Relaxed structures from a DFT study of Hf on Os's site at the I2 stacking fault on (0001) in Os (P63/mmc)

They can include metastable forms and reference structures, such as a clean host or a free molecule. Learned potentials proposed many of the starting structures, and made any amorphous part.

A guest at one site (HfOs143), relaxed in r2SCAN:
144
Lattice="8.2144 -4.7426 0 0 9.4852 0 -1.3691 -0.7904 25.9871" pbc="T T T"
Os 6.845 -3.952 2.107
Os 2.737 -1.581 2.105
Os 5.476 -1.582 2.11
Os 1.368 0.79 2.122
Os 4.106 0.79 2.108
Os 6.844 0.79 2.111
Os -0.001 3.161 2.105
Os 2.738 3.161 2.108
Os 5.475 3.161 2.108
Os 1.368 5.533 2.11
Os 4.106 5.532 2.111
Os 0 7.904 2.107
Os 4.108 -2.373 4.266
Os 6.844 -2.371 4.274
Os -0.001 -0.001 4.266
Os 2.738 -0.001 4.267
Os 5.478 -0.001 4.265
Os 1.368 2.372 4.267
Os 4.107 2.371 4.274
Os 6.842 2.369 4.266
Os -0.001 4.744 4.266
Os 2.738 4.744 4.265
Os 5.473 4.741 4.266
Os 1.369 7.112 4.274
Os 6.841 -3.946 6.421
Os 2.735 -1.588 6.422
Os 5.481 -1.584 6.442
Os 1.37 0.791 6.442
Os 4.112 0.796 6.423
Os 6.846 0.791 6.435
Os -0.008 3.163 6.422
Os 2.745 3.163 6.423
Os 5.472 3.159 6.441
Os 1.369 5.538 6.442
Os 4.108 5.534 6.435
Os 0.003 7.898 6.421
Os -0.015 -0.009 8.544
Os 2.755 -0.009 8.547
Os 1.37 2.391 8.547
Os 4.109 -2.371 8.571
Os 6.862 -2.38 8.592
Os 5.478 0.001 8.57
Os 4.092 2.363 8.59
Os 6.846 2.373 8.57
Os 0.001 4.744 8.571
Os 2.739 4.743 8.57
Os 5.478 4.743 8.57
Os 1.37 7.133 8.592
Os 6.765 -3.969 10.75
Os 5.47 -1.58 10.739
Os 6.839 0.788 10.736
Os 5.476 3.162 10.739
Os 1.367 5.528 10.739
Os 4.102 5.529 10.736
Os -0.054 7.843 10.75
Os 2.788 -1.642 10.751
Hf 1.363 0.787 10.807
Os 4.18 0.773 10.751
Os -0.028 3.235 10.751
Os 2.76 3.234 10.751
Os 5.509 -3.143 13.009
Os 4.086 -0.777 12.988
Os 6.849 -0.818 13.006
Os 5.451 1.598 13.006
Os 1.37 3.927 12.988
Os 4.109 3.922 13.006
Os 6.872 3.968 12.991
Os 0.033 6.343 13.009
Os 2.716 6.341 13.006
Os 1.375 -0.852 13.06
Os -0.05 1.617 13.06
Os 2.793 1.612 13.057
Os 4.105 -2.373 15.169
Os 6.835 -2.366 15.181
Os -0.003 -0.001 15.174
Os 2.74 -0.001 15.174
Os 5.475 0.002 15.17
Os 1.369 2.373 15.174
Os 4.115 2.376 15.181
Os 6.846 2.371 15.169
Os -0.002 4.741 15.169
Os 2.739 4.741 15.17
Os 5.476 4.744 15.169
Os 1.368 7.102 15.181
Os 5.473 -3.162 17.31
Os 1.368 -0.79 17.316
Os 4.108 -0.791 17.303
Os 6.844 -0.787 17.309
Os 0 1.58 17.316
Os 2.737 1.58 17.318
Os 5.479 1.58 17.309
Os 1.369 3.953 17.303
Os 4.108 3.955 17.309
Os 6.846 3.953 17.303
Os -0.002 6.321 17.31
Os 2.74 6.32 17.309
Os 4.108 -2.37 19.479
Os 6.845 -2.371 19.473
Os -0.001 -0.001 19.479
Os 2.741 0 19.477
Os 5.476 0 19.48
Os 1.37 2.374 19.477
Os 4.109 2.372 19.473
Os 6.847 2.373 19.478
Os 0.002 4.743 19.479
Os 2.738 4.742 19.48
Os 5.478 4.743 19.478
Os 1.369 7.113 19.473
Os 5.477 -3.161 21.635
Os 1.37 -0.79 21.634
Os 4.108 -0.79 21.632
Os 6.846 -0.79 21.633
Os 0.001 1.581 21.634
Os 2.739 1.581 21.636
Os 5.477 1.581 21.633
Os 1.37 3.953 21.632
Os 4.108 3.953 21.633
Os 6.846 3.953 21.633
Os 0.001 6.324 21.635
Os 2.739 6.324 21.633
Os 4.107 -2.371 23.787
Os 6.845 -2.371 23.783
Os 0 0 23.789
Os 2.739 0 23.785
Os 5.476 0 23.789
Os 1.37 2.372 23.785
Os 4.107 2.371 23.784
Os 6.846 2.371 23.786
Os 0 4.743 23.787
Os 2.738 4.742 23.789
Os 5.476 4.743 23.786
Os 1.369 7.113 23.783
Os 5.477 -3.162 25.946
Os 1.368 -0.79 25.941
Os 4.107 -0.79 25.943
Os 6.845 -0.79 25.944
Os 0 1.58 25.941
Os 2.737 1.58 25.947
Os 5.476 1.58 25.944
Os 1.369 3.952 25.943
Os 4.107 3.952 25.944
Os 6.846 3.953 25.94
Os 0 6.324 25.946
Os 2.738 6.323 25.944

A guest at one site (HfOs143), relaxed in r2SCAN:
144
Lattice="8.2144 -4.7426 0 0 9.4852 0 -1.3691 -0.7904 25.9871" pbc="T T T"
Os 6.844 -3.952 2.11
Os 2.736 -1.581 2.111
Os 5.474 -1.581 2.104
Os 1.369 0.791 2.109
Os 4.107 0.791 2.104
Os 6.845 0.789 2.103
Os -0.001 3.16 2.111
Os 2.739 3.161 2.104
Os 5.477 3.162 2.111
Os 1.368 5.531 2.104
Os 4.106 5.533 2.103
Os -0.001 7.903 2.11
Os 4.103 -2.37 4.27
Os 6.848 -2.359 4.253
Os -0.001 -0.001 4.283
Os 2.746 -0.009 4.254
Os 5.476 0 4.266
Os 1.365 2.383 4.254
Os 4.109 2.372 4.269
Os 6.833 2.367 4.254
Os -0.001 4.739 4.27
Os 2.737 4.742 4.266
Os 5.466 4.734 4.254
Os 1.381 7.11 4.253
Os 6.826 -3.94 6.393
Os 2.728 -1.575 6.441
Os 5.473 -1.58 6.433
Os 1.389 0.802 6.392
Os 4.109 0.793 6.433
Os 6.846 0.788 6.433
Os 0 3.15 6.441
Os 2.741 3.161 6.433
Os 5.488 3.168 6.442
Os 1.368 5.53 6.433
Os 4.105 5.535 6.433
Os 0.001 7.881 6.393
Os 4.107 -2.369 8.58
Os 6.836 -2.336 8.584
Hf 0 0 8.632
Os 2.774 -0.009 8.585
Os 5.477 0.001 8.585
Os 6.822 2.346 8.584
Os 1.379 2.406 8.585
Os 4.109 2.373 8.579
Os 0.002 4.742 8.58
Os 2.739 4.743 8.585
Os 5.443 4.735 8.584
Os 1.395 7.088 8.584
Os 2.716 -1.577 10.737
Os -0.008 3.14 10.737
Os 5.488 3.168 10.737
Os 6.776 -3.915 10.827
Os 5.465 -1.599 10.751
Os 1.433 0.828 10.829
Os 4.094 0.809 10.752
Os 6.863 0.787 10.753
Os 2.747 3.141 10.752
Os 1.347 5.532 10.751
Os 4.113 5.55 10.753
Os -0.003 7.826 10.827
Os 5.469 -3.155 13.006
Os 1.358 -0.78 13.002
Os 4.125 -0.78 13.017
Os 6.836 -0.779 13.015
Os 0.004 1.566 13.002
Os 2.744 1.584 13.004
Os 5.482 1.567 13.015
Os 1.387 3.962 13.017
Os 4.099 3.964 13.015
Os 6.862 3.962 13.006
Os 0.002 6.314 13.006
Os 2.743 6.31 13.015
Os 4.101 -2.368 15.17
Os 6.842 -2.372 15.175
Os -0.001 0 15.172
Os 2.738 -0.001 15.174
Os 5.475 -0.001 15.166
Os 1.369 2.372 15.174
Os 4.111 2.373 15.172
Os 6.845 2.37 15.174
Os -0.001 4.736 15.17
Os 2.737 4.742 15.166
Os 5.475 4.743 15.174
Os 1.367 7.112 15.175
Os 5.476 -3.161 17.305
Os 1.369 -0.792 17.308
Os 4.107 -0.789 17.313
Os 6.843 -0.791 17.311
Os -0.001 1.582 17.308
Os 2.739 1.581 17.304
Os 5.477 1.58 17.31
Os 1.37 3.951 17.313
Os 4.107 3.953 17.31
Os 6.844 3.951 17.309
Os 0 6.322 17.305
Os 2.736 6.322 17.311
Os 4.108 -2.371 19.473
Os 6.846 -2.372 19.476
Os 0 0 19.472
Os 2.738 0.002 19.473
Os 5.477 0 19.469
Os 1.371 2.371 19.473
Os 4.109 2.373 19.475
Os 6.847 2.372 19.475
Os 0.001 4.742 19.473
Os 2.739 4.743 19.469
Os 5.478 4.743 19.475
Os 1.369 7.115 19.476
Os 5.477 -3.16 21.629
Os 1.37 -0.791 21.63
Os 4.108 -0.79 21.632
Os 6.846 -0.791 21.631
Os 0 1.582 21.63
Os 2.739 1.582 21.628
Os 5.477 1.581 21.631
Os 1.37 3.952 21.632
Os 4.107 3.953 21.631
Os 6.846 3.952 21.637
Os 0.002 6.323 21.629
Os 2.738 6.324 21.631
Os 4.107 -2.371 23.783
Os 6.845 -2.372 23.786
Os 0 0 23.78
Os 2.738 0.001 23.783
Os 5.477 0 23.781
Os 1.37 2.371 23.783
Os 4.108 2.372 23.785
Os 6.846 2.372 23.781
Os 0 4.742 23.783
Os 2.738 4.743 23.781
Os 5.477 4.743 23.781
Os 1.368 7.114 23.786
Os 5.477 -3.161 25.937
Os 1.368 -0.792 25.937
Os 4.107 -0.79 25.942
Os 6.845 -0.791 25.94
Os -0.001 1.581 25.937
Os 2.739 1.581 25.938
Os 5.476 1.582 25.938
Os 1.369 3.952 25.942
Os 4.108 3.951 25.938
Os 0.001 6.324 25.937
Os 2.738 6.324 25.94
Os 6.845 3.952 25.951

A guest at one site (HfOs143), relaxed in r2SCAN:
144
Lattice="8.2144 -4.7426 0 0 9.4852 0 -1.3691 -0.7904 25.9871" pbc="T T T"
Os 6.836 -3.943 2.095
Os 2.733 -1.593 2.094
Os 5.477 -1.583 2.106
Os 1.369 0.79 2.122
Os 4.115 0.799 2.095
Os 6.844 0.79 2.105
Os -0.013 3.164 2.094
Os 2.75 3.164 2.095
Os 5.474 3.16 2.106
Os 1.368 5.535 2.106
Os 4.106 5.532 2.105
Os 0.003 7.892 2.095
Os -0.028 -0.016 4.22
Os 2.764 -0.016 4.221
Os 1.368 2.402 4.221
Os 4.11 -2.369 4.265
Os 6.851 -2.375 4.276
Os 5.474 -0.005 4.265
Os 4.099 2.367 4.275
Os 6.84 2.375 4.264
Os 0.004 4.744 4.265
Os 2.732 4.743 4.265
Os 5.477 4.736 4.264
Os 1.369 7.121 4.276
Os 6.807 -3.944 6.444
Os 2.751 -1.62 6.445
Os 5.476 -1.581 6.445
Hf 1.371 0.791 6.441
Os 4.146 0.799 6.445
Os 6.846 0.791 6.447
Os -0.027 3.192 6.445
Os 2.765 3.191 6.445
Os 5.477 3.162 6.447
Os 1.368 5.533 6.445
Os 4.108 5.533 6.447
Os -0.012 7.867 6.444
Os 4.112 -2.37 8.596
Os 6.855 -2.375 8.586
Os -0.022 -0.013 8.635
Os 2.762 -0.013 8.635
Os 5.478 -0.003 8.597
Os 1.37 2.398 8.635
Os 4.1 2.367 8.586
Os 6.843 2.373 8.596
Os 0.003 4.746 8.596
Os 2.736 4.746 8.597
Os 5.476 4.739 8.596
Os 1.371 7.125 8.586
Os 5.472 -1.582 10.75
Os 1.365 0.788 10.725
Os 1.366 5.53 10.75
Os 6.829 -3.953 10.774
Os 2.74 -1.594 10.775
Os 4.118 0.788 10.774
Os 6.84 0.787 10.757
Os -0.01 3.17 10.775
Os 2.741 3.172 10.774
Os 5.473 3.16 10.752
Os 4.102 5.53 10.757
Os -0.009 7.891 10.774
Os 5.484 -3.16 13.01
Os 1.373 -0.796 13.014
Os 4.107 -0.787 13.007
Os 6.853 -0.79 13.009
Os -0.003 1.587 13.014
Os 2.749 1.587 13.015
Os 5.476 1.582 13.007
Os 1.372 3.95 13.007
Os 4.108 3.951 13.007
Os 6.855 3.958 13.008
Os 0.005 6.329 13.01
Os 2.743 6.329 13.009
Os 4.106 -2.372 15.17
Os 6.843 -2.372 15.168
Os 0 0 15.169
Os 2.736 0 15.167
Os 5.476 -0.001 15.171
Os 1.368 2.37 15.167
Os 4.107 2.371 15.169
Os 6.844 2.37 15.169
Os -0.001 4.742 15.17
Os 2.737 4.742 15.171
Os 5.475 4.742 15.169
Os 1.368 7.112 15.168
Os 5.476 -3.162 17.306
Os 1.369 -0.791 17.306
Os 4.106 -0.791 17.305
Os 6.844 -0.79 17.305
Os 0 1.581 17.306
Os 2.737 1.58 17.307
Os 5.477 1.58 17.305
Os 1.368 3.952 17.305
Os 4.107 3.953 17.305
Os 6.845 3.952 17.305
Os -0.001 6.323 17.306
Os 2.738 6.322 17.305
Os 4.108 -2.37 19.471
Os 6.846 -2.371 19.47
Os 0.001 0 19.475
Os 2.739 0.001 19.47
Os 5.476 0 19.471
Os 1.37 2.372 19.47
Os 4.109 2.372 19.469
Os 6.847 2.372 19.471
Os 0.001 4.743 19.471
Os 2.738 4.743 19.471
Os 5.478 4.743 19.471
Os 1.37 7.114 19.47
Os 5.477 -3.161 21.628
Os 1.37 -0.79 21.627
Os 4.108 -0.79 21.627
Os 6.846 -0.789 21.627
Os 0 1.581 21.627
Os 2.739 1.582 21.628
Os 5.477 1.582 21.626
Os 1.369 3.953 21.627
Os 4.108 3.953 21.626
Os 6.847 3.953 21.626
Os 0.001 6.323 21.628
Os 2.739 6.323 21.627
Os 4.107 -2.371 23.778
Os 6.844 -2.372 23.777
Os 0.001 0 23.788
Os 2.738 0.002 23.777
Os 5.477 0 23.781
Os 1.37 2.37 23.777
Os 4.107 2.371 23.778
Os 6.847 2.372 23.777
Os 0 4.743 23.778
Os 2.739 4.743 23.781
Os 5.477 4.744 23.777
Os 1.368 7.113 23.777
Os 5.476 -3.162 25.94
Os 1.37 -0.791 25.94
Os 4.108 -0.791 25.936
Os 6.845 -0.789 25.936
Os 0 1.582 25.94
Os 2.738 1.581 25.94
Os 5.475 1.581 25.936
Os 1.369 3.953 25.936
Os 4.106 3.951 25.936
Os 6.845 3.952 25.94
Os 0 6.323 25.94
Os 2.74 6.323 25.936

A guest at one site (HfOs143), relaxed in r2SCAN:
144
Lattice="8.2144 -4.7426 0 0 9.4852 0 -1.3691 -0.7904 25.9871" pbc="T T T"
Os 6.806 -3.944 2.116
Os 2.75 -1.62 2.116
Os 5.474 -1.581 2.115
Hf 1.369 0.791 2.12
Os 4.145 0.798 2.116
Os 6.844 0.79 2.115
Os -0.028 3.191 2.116
Os 2.763 3.191 2.116
Os 5.476 3.162 2.115
Os 1.368 5.532 2.115
Os 4.106 5.532 2.115
Os -0.013 7.867 2.116
Os 4.109 -2.37 4.287
Os 6.853 -2.376 4.275
Os -0.027 -0.016 4.333
Os 2.763 -0.016 4.332
Os 5.475 -0.004 4.288
Os 1.367 2.401 4.332
Os 4.098 2.366 4.274
Os 6.841 2.374 4.288
Os 0.002 4.743 4.287
Os 2.733 4.743 4.288
Os 5.476 4.737 4.288
Os 1.369 7.123 4.275
Os 1.369 0.791 6.439
Os 6.837 -3.942 6.466
Os 2.734 -1.593 6.467
Os 5.479 -1.583 6.451
Os 4.115 0.8 6.466
Os 6.846 0.79 6.455
Os -0.012 3.164 6.467
Os 2.751 3.164 6.466
Os 5.474 3.16 6.453
Os 1.369 5.537 6.451
Os 4.107 5.533 6.455
Os 0.004 7.892 6.466
Os 4.11 -2.371 8.596
Os 6.846 -2.371 8.593
Os 0 0 8.593
Os 2.74 0 8.594
Os 5.478 -0.001 8.596
Os 1.37 2.372 8.594
Os 4.108 2.372 8.594
Os 6.845 2.372 8.596
Os 0.001 4.745 8.596
Os 2.738 4.744 8.596
Os 5.476 4.742 8.596
Os 1.37 7.114 8.593
Os 1.363 0.787 10.738
Os 6.843 -3.959 10.758
Os 2.738 -1.582 10.759
Os 5.468 -1.579 10.755
Os 4.105 0.783 10.758
Os 6.84 0.787 10.751
Os -0.002 3.162 10.759
Os 2.731 3.163 10.758
Os 5.476 3.162 10.758
Os 1.367 5.525 10.755
Os 4.101 5.53 10.751
Os -0.007 7.906 10.758
Os 5.485 -3.158 13.006
Os 1.377 -0.795 13.005
Os 4.109 -0.79 12.999
Os 6.852 -0.793 13.003
Os 0 1.59 13.005
Os 2.745 1.585 13.006
Os 5.476 1.588 13.002
Os 4.113 3.949 13.002
Os 1.37 3.954 12.999
Os 6.847 3.953 13
Os 0.008 6.329 13.006
Os 2.739 6.331 13.003
Os 4.107 -2.372 15.161
Os 6.845 -2.372 15.161
Os 0 0 15.165
Os 2.737 0.001 15.162
Os 5.475 -0.001 15.162
Os 1.369 2.37 15.162
Os 4.106 2.37 15.161
Os 6.845 2.37 15.161
Os -0.001 4.742 15.161
Os 2.737 4.742 15.162
Os 5.475 4.743 15.161
Os 1.368 7.114 15.161
Os 5.476 -3.162 17.3
Os 1.368 -0.79 17.298
Os 4.107 -0.791 17.297
Os 6.844 -0.79 17.299
Os 0 1.58 17.298
Os 2.738 1.581 17.301
Os 5.477 1.58 17.298
Os 1.369 3.952 17.297
Os 4.107 3.953 17.298
Os 6.846 3.953 17.296
Os 0 6.324 17.3
Os 2.738 6.322 17.299
Os 4.109 -2.371 19.462
Os 6.845 -2.372 19.46
Os 0.001 0.001 19.476
Os 2.738 0.002 19.461
Os 5.477 0.001 19.465
Os 1.371 2.37 19.461
Os 4.108 2.372 19.46
Os 6.848 2.372 19.461
Os 0.001 4.744 19.462
Os 2.739 4.743 19.465
Os 5.479 4.745 19.461
Os 1.369 7.114 19.46
Os 5.476 -3.161 21.625
Os 1.371 -0.791 21.623
Os 4.109 -0.791 21.619
Os 6.846 -0.788 21.619
Os 0.001 1.583 21.623
Os 2.74 1.582 21.624
Os 5.476 1.581 21.619
Os 1.37 3.954 21.619
Os 4.107 3.952 21.619
Os 6.846 3.952 21.623
Os 0.001 6.323 21.625
Os 2.74 6.323 21.619
Os 4.11 -2.373 23.779
Os 6.832 -2.369 23.764
Os 0.001 0 23.791
Os 2.747 0.01 23.764
Os 5.476 0 23.778
Os 1.382 2.374 23.764
Os 4.105 2.37 23.778
Os 6.85 2.359 23.765
Os 0 4.745 23.779
Os 2.738 4.743 23.778
Os 5.468 4.753 23.765
Os 1.365 7.102 23.764
Os 2.741 -3.16 25.936
Os 5.485 -3.166 25.948
Os 1.394 -0.805 25.892
Os 4.107 -0.794 25.935
Os -0.001 1.61 25.892
Os 2.729 1.576 25.948
Os 5.473 1.584 25.935
Os 4.108 3.948 25.935
Os 6.82 3.938 25.891
Os -1.366 3.954 25.936
Os 1.366 3.954 25.935
Os 0 6.333 25.948

A guest at one site (HfOs143), relaxed in r2SCAN:
144
Lattice="8.2144 -4.7426 0 0 9.4852 0 -1.3691 -0.7904 25.9871" pbc="T T T"
Os 2.73 -1.578 2.114
Os 5.472 -1.584 2.128
Os 4.106 0.795 2.128
Os 6.849 0.789 2.128
Os -0.001 3.153 2.114
Os 2.742 3.158 2.128
Os 5.483 3.166 2.114
Os 1.365 5.531 2.128
Os 4.107 5.537 2.128
Os 6.819 -3.937 2.17
Os 1.394 0.805 2.171
Os 0 7.874 2.17
Os 4.104 -2.37 4.283
Os 6.849 -2.359 4.299
Os -0.001 -0.001 4.268
Os 2.746 -0.01 4.298
Os 5.475 0 4.286
Os 1.364 2.384 4.298
Os 4.109 2.372 4.285
Os 6.831 2.368 4.298
Os -0.001 4.739 4.283
Os 2.737 4.742 4.286
Os 5.466 4.732 4.298
Os 1.381 7.111 4.299
Os 6.845 -3.951 6.453
Os 2.738 -1.581 6.451
Os 5.475 -1.579 6.455
Os 1.37 0.791 6.453
Os 4.109 0.791 6.456
Os 6.845 0.789 6.456
Os 0 3.162 6.451
Os 2.74 3.163 6.456
Os 5.476 3.162 6.451
Os 1.37 5.531 6.455
Os 4.106 5.534 6.456
Os 0.001 7.903 6.453
Os 4.107 -2.37 8.593
Os 6.847 -2.37 8.595
Os 0 0 8.584
Os 2.739 -0.001 8.594
Os 5.477 0.001 8.591
Os 1.369 2.372 8.594
Os 4.109 2.372 8.594
Os 6.845 2.373 8.594
Os 0.001 4.742 8.593
Os 2.739 4.743 8.591
Os 5.478 4.741 8.594
Os 1.371 7.115 8.595
Os 2.731 -1.584 10.748
Os 5.473 -1.585 10.749
Os 4.102 0.79 10.75
Os -0.006 3.157 10.748
Os 2.735 3.158 10.75
Os 5.471 3.159 10.748
Os 1.364 5.532 10.749
Os 6.838 -3.95 10.751
Os 1.367 0.789 10.753
Os 6.843 0.789 10.751
Os 4.105 5.532 10.751
Os -0.002 7.897 10.751
Os 5.479 -3.159 12.998
Os 1.371 -0.787 12.998
Os 4.113 -0.787 13.001
Os 6.848 -0.784 13
Os 0.004 1.581 12.998
Os 2.74 1.582 12.997
Os 5.481 1.581 12.999
Os 1.375 3.955 13.001
Os 4.11 3.957 12.999
Os 6.852 3.956 13.008
Os 0.004 6.324 12.998
Os 2.745 6.322 13
Os 4.105 -2.371 15.158
Os 6.844 -2.372 15.159
Os -0.002 -0.001 15.157
Os 2.737 0 15.158
Os 5.475 -0.001 15.158
Os 1.368 2.371 15.158
Os 4.107 2.371 15.159
Os 6.844 2.371 15.157
Os -0.001 4.741 15.158
Os 2.737 4.742 15.158
Os 5.476 4.742 15.157
Os 1.368 7.113 15.159
Os 5.477 -3.161 17.292
Os 1.368 -0.792 17.293
Os 4.106 -0.791 17.296
Os 6.845 -0.791 17.294
Os -0.002 1.581 17.293
Os 2.738 1.581 17.294
Os 5.475 1.581 17.293
Os 1.369 3.952 17.296
Os 4.107 3.951 17.293
Os 6.845 3.952 17.305
Os 0 6.324 17.292
Os 2.737 6.323 17.294
Os 4.106 -2.37 19.46
Os 6.846 -2.372 19.464
Os 0.002 0.001 19.463
Os 2.74 0.002 19.459
Os 5.477 0 19.459
Os 1.371 2.372 19.459
Os 4.109 2.372 19.464
Os 6.846 2.37 19.463
Os 0 4.741 19.46
Os 2.738 4.744 19.459
Os 5.476 4.744 19.463
Os 1.369 7.115 19.464
Os 5.481 -3.149 21.609
Os 1.379 -0.799 21.61
Os 4.108 -0.79 21.619
Os 6.846 -0.792 21.624
Os -0.002 1.594 21.61
Os 2.741 1.582 21.623
Os 5.465 1.577 21.61
Os 4.098 3.944 21.61
Os 1.37 3.953 21.619
Os 6.846 3.953 21.636
Os 0.013 6.321 21.609
Os 2.737 6.325 21.624
Os 0.025 0.014 23.732
Os 6.847 2.344 23.733
Os 5.453 4.758 23.733
Os 4.105 -2.373 23.775
Os 6.845 -2.38 23.786
Os 2.738 0.004 23.774
Os 5.48 -0.001 23.774
Os 1.373 2.369 23.774
Os 4.116 2.376 23.786
Os -0.003 4.741 23.775
Os 2.739 4.746 23.774
Os 1.361 7.118 23.786
Os 5.464 -3.122 25.947
Os 1.408 -0.799 25.947
Os 4.107 -0.79 25.947
Os 6.846 -0.789 25.947
Os 0.012 1.619 25.947
Os 2.737 1.58 25.947
Os 5.45 1.551 25.947
Os 4.068 3.944 25.947
Os 1.369 3.952 25.947
Os 0.028 6.293 25.947
Os 2.739 6.323 25.947
Hf 6.844 3.951 25.951
